Relaxed structures from a DFT study of interstitial H near the interface of SiO2 on the polar faces of GaN

They can include metastable forms and reference structures, such as a clean host or a free molecule. Learned potentials proposed many of the starting structures, and made any amorphous part.

A periodic cell (Ga79H7N75O73Si33, charge +1), relaxed in r2SCAN:
267
Lattice="11.4786 0 0 -0.4415 11.4701 0 0.483 -0.349 25.1699" pbc="T T T"
H 2.27 8.885 0.073
N 8.485 7.222 0.488
N 9.433 4.174 0.674
N 6.282 4.889 0.748
N 0.17 6.481 0.726
N 5.416 8.021 0.706
N 4.634 11.095 0.676
N 1.965 0.308 0.798
N 1.074 3.429 0.823
N 3.251 5.749 0.761
N 10.397 1.157 0.858
N 7.254 1.929 0.902
N 10.775 9.544 0.853
N 7.747 10.358 0.878
N 4.158 2.686 0.984
N 2.37 8.777 1.066
Ga 8.063 5.426 1.259
Ga 10.285 7.721 1.289
Ga 6.799 0.128 1.437
Ga 3.753 0.849 1.413
Ga 0.66 1.632 1.449
Ga 9.056 2.412 1.414
Ga 11.17 4.711 1.359
Ga 5.043 6.199 1.419
Ga 7.239 8.545 1.357
Ga 4.175 9.363 1.441
Ga 5.931 3.183 1.535
Ga 2.82 3.963 1.457
Ga 1.884 6.968 1.488
Ga 1.028 10.065 1.54
Ga 9.498 10.875 1.499
N 11.188 4.708 3.314
N 8.1 5.485 3.25
N 5.02 6.251 3.348
N 10.289 7.761 3.272
N 7.223 8.524 3.301
N 6.787 0.121 3.383
N 3.707 0.872 3.375
N 0.64 1.655 3.383
N 9.005 2.421 3.369
N 5.91 3.184 3.446
N 2.811 3.963 3.382
N 1.92 6.996 3.409
N 4.159 9.314 3.378
N 1.034 10.069 3.441
N 9.454 10.833 3.423
Ga 10.34 1.159 4.03
Ga 7.244 1.901 4.03
Ga 4.128 2.667 4.033
Ga 1.036 3.452 4.004
Ga 9.414 4.222 3.968
Ga 6.36 4.986 4.005
Ga 3.265 5.735 4.03
Ga 0.129 6.492 3.988
Ga 8.54 7.245 3.966
Ga 5.47 8.028 4.014
Ga 2.385 8.798 4.032
Ga 10.747 9.526 4.028
Ga 7.671 10.311 4.003
Ga 4.591 11.09 4.05
Ga 1.944 0.383 4.051
N 1.024 3.449 5.936
N 9.403 4.234 5.918
N 6.338 4.993 5.946
N 0.144 6.505 5.937
N 8.532 7.264 5.923
N 1.922 0.38 5.981
N 10.322 1.155 5.976
N 7.211 1.91 5.961
N 4.109 2.684 5.976
N 3.267 5.745 5.955
N 5.463 8.033 5.96
N 2.379 8.817 5.971
N 10.764 9.543 5.961
N 7.665 10.313 5.952
N 4.577 11.089 5.989
Ga 6.793 0.126 6.609
Ga 3.68 0.891 6.611
Ga 0.618 1.67 6.614
Ga 8.975 2.444 6.562
Ga 5.892 3.208 6.584
Ga 2.774 3.977 6.596
Ga 11.173 4.71 6.571
Ga 8.086 5.494 6.621
Ga 5.022 6.254 6.63
Ga 1.934 7.02 6.56
Ga 10.289 7.776 6.594
Ga 7.225 8.538 6.618
Ga 4.146 9.301 6.632
Ga 1.038 10.073 6.634
Ga 9.439 10.819 6.588
N 3.662 0.895 8.547
N 8.947 2.449 8.486
N 5.867 3.223 8.525
N 2.732 4.002 8.527
N 11.162 4.703 8.509
N 1.951 7.035 8.48
N 10.283 7.788 8.533
N 9.456 10.81 8.528
N 6.791 0.132 8.556
N 0.625 1.665 8.561
N 8.057 5.497 8.581
N 5.014 6.263 8.579
N 7.223 8.549 8.573
N 4.152 9.306 8.592
N 1.037 10.084 8.601
Ga 0.18 6.51 9.044
Ga 10.288 1.17 9.059
Ga 4.069 2.725 9.088
Ga 7.189 1.943 9.156
Ga 0.995 3.453 9.236
Ga 9.394 4.212 9.17
Ga 3.236 5.762 9.22
Ga 8.533 7.272 9.236
Ga 2.359 8.786 9.191
Ga 10.762 9.537 9.248
Ga 7.699 10.335 9.205
Ga 4.568 11.126 9.16
Ga 1.925 0.392 9.273
Ga 6.288 4.978 9.276
Ga 5.484 8.019 9.253
N 10.246 1.186 10.932
N 0.241 6.521 10.905
N 3.993 2.765 10.961
N 7.14 1.958 11.097
N 9.37 4.206 11.109
N 3.242 5.765 11.137
N 2.395 8.797 11.139
N 7.757 10.364 11.146
N 4.547 11.155 11.129
N 8.525 7.263 11.201
N 1.939 0.408 11.323
N 0.911 3.432 11.255
N 6.226 4.961 11.285
N 5.499 8.05 11.264
N 10.796 9.487 11.272
Ga 4.15 9.348 11.528
Ga 6.813 0.162 11.714
Ga 8.93 2.415 11.702
Ga 5.731 3.125 11.731
Ga 11.117 4.85 11.652
Ga 10.362 7.597 11.71
Ga 9.549 10.907 11.719
Ga 3.762 1.052 11.758
Ga 0.443 1.574 11.753
Ga 2.735 4 11.825
Ga 8.026 5.451 11.802
Ga 1.91 6.996 11.829
Ga 7.289 8.609 11.907
Ga 1.098 10.03 11.936
Ga 4.92 6.273 12.006
O 10.62 6.081 13.085
O 10.951 0.332 13.23
O 4.899 2.063 13.188
H 2.763 3.94 13.347
H 1.694 6.905 13.334
O 6.184 11.245 13.437
O 8.899 1.966 13.457
O 8.168 5.334 13.595
O 7.436 8.899 13.702
O 1.367 9.717 13.686
O 4.752 6.425 13.827
Si 9.796 0.918 14.286
Si 9.596 5.598 14.268
Si 7.068 10.314 14.405
Si 4.966 2.464 14.78
O 6.022 3.709 14.848
O 3.525 10.649 14.818
O 8.473 11.103 14.764
O 10.151 4.24 14.915
Si 2.337 9.519 14.938
O 3.082 8.086 14.99
Si 3.874 6.686 15.161
O 3.508 2.889 15.329
O 9.612 6.814 15.334
O 2.792 5.467 15.354
O 10.529 1.678 15.511
O 5.499 1.215 15.633
O 0.97 3.463 15.649
O 6.053 10.198 15.681
Si 4.72 11.111 15.83
Si 10.877 3.211 15.921
Si 2.475 3.986 15.924
O 7.288 5.919 16.036
Si 6.729 4.38 16.148
O 1.508 9.703 16.306
Si 8.461 6.99 16.443
O 4.706 6.798 16.59
O 8.144 8.575 16.615
O 7.886 3.379 16.665
O 10.407 10.016 16.733
O 5.572 4.451 17.293
O 4.13 10.961 17.32
Si 0.358 9.612 17.406
Si 8.955 9.743 17.409
O 10.334 3.43 17.451
O 2.584 4.023 17.518
O 8.004 11.034 17.603
Si 5.171 5.916 17.888
O 9.003 6.537 17.898
Si 8.799 3.267 18.008
O 0.212 8.08 17.981
O 0.757 10.682 18.58
O 6.485 6.414 18.747
Si 4.807 0.013 18.817
O 8.58 1.869 18.765
Si 7.942 0.399 18.906
Si 2.604 4.839 18.891
O 3.942 5.764 18.932
O 9.355 9.316 18.934
O 6.346 0.44 19.014
O 3.914 1.327 19.143
O 8.305 4.387 19.08
O 1.286 5.781 19.054
Si 8.035 5.986 19.072
Si 0.786 7.305 19.286
O 2.125 8.161 19.597
O 3.953 10.199 19.727
O 2.67 3.673 20.002
Si 1.113 -0.222 20.104
O 1.618 1.299 20.313
Si 3.027 2.12 20.252
Si 9.33 10.165 20.319
O 8.053 11.147 20.26
Si 2.817 9.332 20.442
O 8.523 6.614 20.474
O 11.151 7.27 20.507
O 10.622 11.103 20.586
O 1.651 10.309 21.011
Si 9.698 7.424 21.23
O 9.303 8.984 21.413
O 3.903 2.184 21.614
O 3.444 8.519 21.7
O 5.392 0.095 22.353
Si 4.791 1.517 22.768
O 9.649 6.859 22.792
Si 2.806 8.356 23.133
O 1.427 7.6 23.384
O 5.566 8.997 23.396
O 1.222 0.395 23.53
O 5.903 2.419 23.535
O 11.06 4.709 23.515
O 5.049 4.905 23.515
O 10.096 2.233 23.57
O 8.405 4.317 23.606
O 2.36 4.984 23.598
O 6.949 6.605 23.658
O 8.165 8.671 23.846
O 2.694 9.853 23.833
O 9.869 10.585 23.819
Ga 5.558 10.744 23.835
O 7.749 -0.214 23.868
O 3.702 1.049 23.947
Ga 0.822 5.926 23.939
Si 8.522 7.11 23.925
O 4.011 7.187 23.875
Si 9.875 3.756 24.015
Ga 6.621 4.09 23.963
Ga 11.003 0.765 24.052
Si 5.736 7.629 24.125
Si 2.572 -0.081 24.198
Si 3.742 5.468 24.167
Si 8.406 10.189 24.279
H 7.696 1.523 25.048
H 1.606 3.093 24.97
H 11.246 9.32 25.005
H 4.721 2.336 25.136

A periodic cell (Ga79H7N75O73Si33, charge -1), relaxed in r2SCAN:
267
Lattice="11.4786 0 0 -0.4415 11.4701 0 0.483 -0.349 25.1699" pbc="T T T"
N 8.492 7.198 0.543
N 2.31 8.848 0.47
N 5.442 8.099 0.551
N 9.411 4.188 0.707
N 6.271 4.897 0.749
N 3.248 5.777 0.72
N 0.138 6.495 0.734
N 1.917 0.481 0.849
N 10.727 9.582 0.824
N 10.343 1.195 0.904
N 7.212 1.947 0.887
N 1.034 3.489 0.86
N 7.732 10.399 0.861
N 4.109 2.744 0.967
Ga 4.086 9.375 1.216
N 4.569 11.152 1.219
Ga 8.037 5.432 1.282
Ga 5.037 6.27 1.322
Ga 1.896 7.09 1.288
Ga 10.274 7.752 1.27
Ga 7.201 8.586 1.303
Ga 1.056 10.107 1.326
Ga 6.769 0.145 1.427
Ga 8.992 2.436 1.428
Ga 2.79 4.035 1.439
Ga 11.143 4.754 1.375
Ga 3.698 0.933 1.478
Ga 0.59 1.714 1.5
Ga 5.883 3.198 1.521
Ga 9.466 10.9 1.493
N 11.16 4.739 3.334
N 8.077 5.506 3.27
N 5.012 6.276 3.285
N 1.898 7.058 3.27
N 10.267 7.792 3.26
N 7.201 8.553 3.273
N 4.093 9.257 3.28
N 1.038 10.09 3.297
N 6.83 0.159 3.421
N 0.584 1.699 3.428
N 8.967 2.459 3.388
N 5.876 3.205 3.444
N 2.78 4.012 3.378
N 9.444 10.857 3.424
N 3.633 0.961 3.45
Ga 4.56 11.09 3.82
Ga 3.238 5.803 3.941
Ga 0.131 6.535 3.917
Ga 8.515 7.28 3.932
Ga 5.431 8.056 3.944
Ga 1.898 0.397 4.011
Ga 10.293 1.186 4.026
Ga 7.21 1.926 4.035
Ga 4.091 2.721 4.043
Ga 1.016 3.491 4.001
Ga 9.391 4.252 3.97
Ga 6.325 5.012 3.969
Ga 2.359 8.824 3.955
Ga 10.763 9.556 3.956
Ga 7.662 10.329 3.989
N 1.008 3.476 5.941
N 9.383 4.255 5.928
N 6.314 5.018 5.93
N 3.243 5.782 5.9
N 0.136 6.532 5.895
N 8.517 7.287 5.907
N 5.446 8.054 5.922
N 2.35 8.839 5.923
N 10.756 9.567 5.917
N 4.556 11.101 5.894
N 1.887 0.39 5.962
N 10.293 1.176 5.982
N 7.186 1.942 5.976
N 4.09 2.723 5.992
N 7.655 10.325 5.952
Ga 6.753 0.135 6.544
Ga 3.672 0.896 6.533
Ga 11.157 4.743 6.54
Ga 1.917 7.05 6.515
Ga 10.279 7.8 6.543
Ga 0.599 1.688 6.582
Ga 8.95 2.464 6.553
Ga 5.872 3.237 6.572
Ga 2.759 4.016 6.567
Ga 8.063 5.521 6.592
Ga 4.996 6.284 6.581
Ga 7.203 8.555 6.584
Ga 4.127 9.336 6.553
Ga 1.02 10.088 6.595
Ga 9.426 10.831 6.558
N 1.936 7.049 8.449
N 6.773 0.144 8.525
N 3.651 0.908 8.507
N 0.612 1.68 8.545
N 8.932 2.461 8.485
N 5.854 3.24 8.524
N 2.723 4.023 8.512
N 11.146 4.724 8.49
N 10.269 7.804 8.505
N 9.444 10.82 8.514
N 8.04 5.516 8.567
N 4.996 6.278 8.55
N 7.208 8.562 8.555
N 4.136 9.321 8.551
N 1.021 10.096 8.576
Ga 10.276 1.18 9.032
Ga 0.166 6.529 9.013
Ga 7.171 1.95 9.132
Ga 4.055 2.733 9.059
Ga 9.379 4.228 9.142
Ga 2.347 8.802 9.145
Ga 4.554 11.138 9.117
Ga 1.919 0.404 9.225
Ga 0.983 3.472 9.195
Ga 3.223 5.781 9.189
Ga 8.519 7.289 9.209
Ga 5.466 8.035 9.208
Ga 10.752 9.549 9.218
Ga 7.678 10.35 9.172
Ga 6.272 4.994 9.25
N 10.238 1.191 10.913
N 3.988 2.766 10.948
N 0.227 6.528 10.883
N 7.129 1.96 11.088
N 9.36 4.212 11.086
N 3.231 5.774 11.114
N 2.379 8.804 11.102
N 7.743 10.373 11.129
N 4.539 11.159 11.108
N 0.905 3.441 11.225
N 8.514 7.275 11.194
N 5.488 8.056 11.24
N 1.932 0.412 11.299
N 6.218 4.965 11.269
N 10.793 9.492 11.26
Ga 4.134 9.35 11.48
Ga 11.108 4.85 11.62
Ga 6.799 0.164 11.706
Ga 3.752 1.053 11.736
Ga 0.443 1.585 11.702
Ga 8.922 2.42 11.679
Ga 5.722 3.125 11.72
Ga 10.353 7.605 11.679
Ga 9.539 10.911 11.693
Ga 2.726 4.007 11.799
Ga 8.019 5.455 11.78
Ga 1.899 7.007 11.797
Ga 7.272 8.625 11.896
Ga 1.097 10.037 11.92
Ga 4.915 6.277 11.974
O 10.634 6.04 13.082
O 10.939 0.31 13.211
O 4.883 2.045 13.203
H 2.743 3.952 13.323
H 1.688 6.934 13.306
O 6.626 -0.167 13.447
O 8.924 1.989 13.444
O 8.175 5.316 13.574
O 7.39 8.938 13.697
O 1.444 9.749 13.67
O 4.78 6.384 13.804
Si 9.804 0.92 14.267
Si 9.597 5.58 14.259
Si 7.05 10.356 14.414
Si 4.948 2.425 14.802
O 8.468 11.124 14.772
O 6.041 3.642 14.877
O 3.526 10.646 14.946
O 10.115 4.244 14.983
O 3.141 8.077 14.951
Si 2.365 9.497 14.951
Si 3.913 6.668 15.138
O 3.489 2.9 15.314
O 2.8 5.478 15.337
O 9.612 6.822 15.301
O 10.562 1.672 15.484
O 5.422 1.202 15.735
O 0.959 3.497 15.688
O 6.071 10.237 15.719
Si 10.871 3.198 15.948
Si 2.478 4.006 15.929
O 7.352 5.831 16.045
Si 4.709 11.086 15.975
Si 6.759 4.305 16.174
O 1.506 9.596 16.305
Si 8.498 6.935 16.455
O 4.766 6.768 16.556
O 7.884 3.28 16.71
O 8.152 8.51 16.668
O 10.458 9.869 16.837
O 5.604 4.423 17.311
O 10.329 3.34 17.488
O 2.63 4.061 17.513
Si 0.45 9.597 17.498
Si 8.988 9.645 17.49
O 4.173 10.833 17.475
O 8.08 10.969 17.678
Si 5.239 5.91 17.873
O 9.087 6.463 17.887
Si 8.796 3.188 18.058
O 0.471 8.157 18.263
O 0.845 10.8 18.528
O 6.569 6.408 18.706
O 8.545 1.804 18.836
Si 2.702 4.833 18.913
O 4.023 5.783 18.925
Si 4.828 -0.174 19.019
Si 7.969 0.302 18.991
O 9.35 9.194 19.01
O 6.379 0.261 19.106
O 8.329 4.348 19.099
O 1.397 5.77 19.13
Si 8.106 5.957 19.082
O 3.955 1.164 19.303
Si 0.939 7.269 19.542
O 3.958 10.015 19.944
O 2.818 3.64 19.972
Si 1.143 -0.159 20.071
O 2.24 7.988 20.166
O 1.623 1.364 20.331
Si 3.093 2.092 20.333
O 8.089 11.051 20.338
Si 9.387 10.093 20.37
O 8.572 6.601 20.477
O 10.637 11.11 20.486
O 11.196 7.121 20.614
Si 2.815 9.32 20.877
O 1.604 10.381 21.024
Si 9.751 7.35 21.306
O 9.451 8.935 21.48
O 3.932 2.235 21.699
O 5.441 0.135 22
O 3.246 8.891 22.377
Si 4.908 1.457 22.735
O 9.692 6.749 22.83
O 6.003 8.623 22.778
Ga 5.469 10.318 23.186
O 6.092 2.26 23.501
O 4.966 4.523 23.518
O 1.202 7.643 23.509
O 9.866 2.227 23.607
O 8.415 4.372 23.624
O 11.105 4.605 23.553
O 2.363 5.04 23.569
O 1.189 1.148 23.728
O 7.046 6.451 23.694
O 4.285 6.955 23.784
Si 2.381 8.698 23.782
O 9.763 10.724 23.766
O 7.071 11.002 23.827
O 3.816 0.936 23.889
Ga 0.806 5.911 23.947
Si 5.812 7.533 23.904
O 8.352 8.599 23.908
O 1.692 10.179 23.866
Ga 6.644 4.01 23.959
Si 8.572 7.015 23.975
Ga 10.914 0.873 24.105
Si 9.845 3.759 24.052
Si 3.805 5.415 24.096
H 4.366 9.999 24.245
Si 2.404 0.253 24.253
Si 8.344 10.165 24.252
H 7.622 1.545 25.033
H 1.528 3.092 25.006
H 11.167 9.329 24.975
H 4.653 2.352 25.12

A periodic cell (Ga79H7N75O73Si33, charge -1), relaxed in r2SCAN:
267
Lattice="11.4786 0 0 -0.4415 11.4701 0 0.483 -0.349 25.1699" pbc="T T T"
N 8.509 7.204 0.514
N 9.408 4.183 0.724
N 5.452 8.005 0.718
N 4.615 11.078 0.66
N 1.91 0.412 0.8
N 6.275 4.871 0.769
N 3.244 5.713 0.785
N 0.159 6.489 0.765
N 10.333 1.188 0.931
N 7.221 1.919 0.916
N 1.041 3.46 0.886
N 10.744 9.569 0.855
N 7.743 10.354 0.867
N 4.135 2.684 1.002
Ga 8.04 5.438 1.279
Ga 10.298 7.741 1.295
Ga 7.234 8.538 1.345
N 2.36 8.786 1.278
Ga 6.774 0.107 1.415
Ga 3.726 0.837 1.379
Ga 11.152 4.742 1.382
Ga 5.022 6.2 1.408
Ga 1.904 7.01 1.44
Ga 4.127 9.32 1.381
Ga 1.054 10.07 1.43
Ga 0.604 1.677 1.497
Ga 9 2.434 1.459
Ga 5.9 3.176 1.546
Ga 2.798 3.972 1.483
Ga 9.48 10.883 1.513
N 11.157 4.711 3.349
N 8.082 5.49 3.279
N 10.282 7.77 3.291
N 7.23 8.524 3.307
N 6.777 0.126 3.379
N 3.692 0.865 3.368
N 0.605 1.675 3.43
N 8.972 2.433 3.413
N 2.796 3.947 3.416
N 5.011 6.245 3.358
N 1.9 6.94 3.423
N 4.206 9.322 3.381
N 0.985 10.118 3.407
N 9.425 10.842 3.443
N 5.889 3.179 3.465
Ga 2.369 8.801 3.818
Ga 1.921 0.384 4.029
Ga 10.312 1.163 4.036
Ga 7.216 1.895 4.034
Ga 4.106 2.652 4.028
Ga 1.016 3.467 4.016
Ga 9.393 4.232 3.983
Ga 6.34 4.987 4.002
Ga 3.252 5.731 4.024
Ga 0.124 6.495 3.981
Ga 8.538 7.253 3.963
Ga 5.468 8.028 3.995
Ga 10.744 9.542 4.007
Ga 7.65 10.309 3.993
Ga 4.579 11.082 4.027
N 9.388 4.234 5.942
N 0.126 6.506 5.949
N 8.521 7.264 5.935
N 2.366 8.819 5.893
N 1.911 0.387 5.98
N 10.303 1.156 5.993
N 7.194 1.906 5.976
N 4.097 2.681 5.986
N 1.01 3.454 5.958
N 6.328 4.987 5.957
N 3.262 5.739 5.965
N 5.458 8.025 5.963
N 10.748 9.545 5.959
N 7.65 10.313 5.958
N 4.566 11.094 5.988
Ga 1.928 7.04 6.506
Ga 6.777 0.12 6.599
Ga 3.668 0.887 6.594
Ga 0.606 1.668 6.598
Ga 8.958 2.444 6.558
Ga 5.877 3.205 6.577
Ga 2.764 3.978 6.586
Ga 11.161 4.717 6.568
Ga 8.072 5.497 6.615
Ga 5.011 6.253 6.616
Ga 10.279 7.779 6.579
Ga 7.211 8.537 6.606
Ga 4.116 9.293 6.571
Ga 1.042 10.06 6.575
Ga 9.427 10.815 6.573
N 3.654 0.894 8.545
N 8.935 2.446 8.492
N 5.857 3.22 8.53
N 2.725 3.998 8.529
N 11.152 4.702 8.515
N 1.943 7.034 8.452
N 10.271 7.786 8.533
N 9.444 10.808 8.526
N 6.782 0.129 8.559
N 0.613 1.662 8.56
N 8.046 5.497 8.587
N 5.006 6.259 8.578
N 7.215 8.547 8.574
N 4.142 9.302 8.568
N 1.028 10.08 8.574
Ga 10.277 1.167 9.045
Ga 0.177 6.512 9.02
Ga 7.178 1.94 9.147
Ga 4.06 2.721 9.079
Ga 2.349 8.783 9.149
Ga 4.557 11.116 9.132
Ga 1.915 0.383 9.237
Ga 0.988 3.451 9.216
Ga 9.385 4.21 9.158
Ga 3.224 5.764 9.195
Ga 8.524 7.271 9.226
Ga 5.471 8.019 9.224
Ga 10.758 9.537 9.217
Ga 7.689 10.332 9.192
Ga 6.278 4.975 9.266
N 10.239 1.181 10.926
N 0.235 6.517 10.89
N 3.988 2.759 10.96
N 7.134 1.953 11.097
N 9.364 4.2 11.101
N 3.234 5.761 11.122
N 2.385 8.789 11.106
N 7.749 10.361 11.14
N 4.539 11.146 11.117
N 0.908 3.428 11.246
N 8.519 7.259 11.204
N 1.931 0.401 11.306
N 6.22 4.954 11.284
N 5.492 8.045 11.254
N 10.79 9.483 11.257
Ga 4.137 9.338 11.492
Ga 11.113 4.842 11.629
Ga 6.803 0.155 11.698
Ga 3.751 1.041 11.733
Ga 0.443 1.573 11.722
Ga 8.925 2.411 11.691
Ga 5.725 3.118 11.726
Ga 10.359 7.596 11.684
Ga 9.544 10.901 11.704
Ga 2.729 3.998 11.812
Ga 8.022 5.443 11.79
Ga 1.904 6.994 11.805
Ga 7.279 8.607 11.894
Ga 1.095 10.023 11.899
Ga 4.913 6.267 11.984
O 10.633 6.052 13.08
O 10.941 0.313 13.225
O 4.892 2.055 13.192
H 2.754 3.949 13.337
H 1.7 6.909 13.314
O 6.189 11.278 13.433
O 8.919 1.987 13.457
O 8.18 5.299 13.583
O 1.395 9.705 13.645
O 7.421 8.916 13.691
O 4.758 6.4 13.814
Si 9.801 0.92 14.277
Si 9.601 5.589 14.258
Si 7.06 10.333 14.394
Si 4.96 2.447 14.782
O 3.522 10.645 14.821
O 8.462 11.119 14.767
O 6.036 3.676 14.861
Si 2.344 9.504 14.91
O 10.148 4.259 14.971
O 3.107 8.081 14.975
Si 3.893 6.678 15.151
O 3.506 2.894 15.325
O 9.595 6.84 15.287
O 2.799 5.471 15.365
O 10.547 1.678 15.498
O 5.468 1.202 15.659
O 0.975 3.473 15.684
O 6.05 10.201 15.672
Si 4.707 11.093 15.849
Si 10.882 3.205 15.943
Si 2.486 3.991 15.942
O 7.309 5.882 16.017
Si 6.746 4.349 16.156
O 1.482 9.675 16.253
Si 8.464 6.974 16.421
O 4.745 6.793 16.567
O 8.099 8.544 16.622
O 7.894 3.348 16.688
O 10.372 9.933 16.682
O 5.593 4.446 17.299
O 4.129 10.896 17.336
Si 0.345 9.635 17.369
Si 8.931 9.712 17.398
O 10.341 3.383 17.478
O 2.626 4.025 17.531
O 8.005 11.024 17.596
Si 5.215 5.925 17.876
O 9.049 6.504 17.852
Si 8.804 3.241 18.037
O 0.29 8.15 18.054
O 0.692 10.843 18.41
O 6.542 6.424 18.712
Si 4.786 -0.016 18.832
O 8.563 1.846 18.794
Si 7.924 0.369 18.912
Si 2.661 4.854 18.903
O 3.993 5.788 18.92
O 9.34 9.291 18.916
O 6.329 0.422 18.994
O 1.342 5.797 19.032
O 3.9 1.319 19.082
O 8.335 4.389 19.089
Si 8.091 5.996 19.06
Si 0.871 7.324 19.332
O 2.23 8.122 19.682
O 3.929 10.213 19.786
Si 1.053 -0.111 19.953
O 2.766 3.697 20.015
O 1.615 1.379 20.242
Si 3.075 2.125 20.239
Si 9.335 10.167 20.291
O 8.002 11.079 20.253
O 10.995 -0.246 20.422
O 8.585 6.664 20.432
O 11.214 7.242 20.517
Si 2.767 9.383 20.534
O 1.507 10.352 20.821
Si 9.768 7.425 21.244
O 9.432 9.008 21.399
O 4.004 2.108 21.557
O 3.191 8.785 21.948
O 5.279 -0.041 22.4
Si 4.85 1.457 22.776
O 9.689 6.806 22.763
Si 2.384 8.827 23.351
O 5.767 8.912 23.375
O 6.126 2.208 23.454
O 1.21 7.725 23.487
O 9.848 2.273 23.608
O 4.891 4.342 23.621
O 11.074 4.699 23.599
O 2.345 5.046 23.609
O 1.703 10.311 23.565
O 8.392 4.421 23.653
O 7.029 6.555 23.673
O 7.758 -0.276 23.833
O 1.131 1.245 23.774
O 4.367 6.818 23.803
O 8.371 8.641 23.839
Ga 5.57 10.629 23.834
O 9.905 10.685 23.824
O 3.692 1.156 23.938
Si 8.58 7.054 23.933
Ga 6.629 3.963 23.975
Ga 0.833 5.987 23.974
Ga 10.874 0.91 24.129
Si 9.837 3.805 24.068
Si 5.774 7.536 24.111
Si 2.342 0.302 24.206
Si 3.797 5.346 24.162
H 3.439 8.872 24.322
Si 8.452 10.175 24.263
H 1.546 3.069 25.032
H 11.213 9.322 25.005
H 7.671 1.527 25.059
H 4.647 2.366 25.154
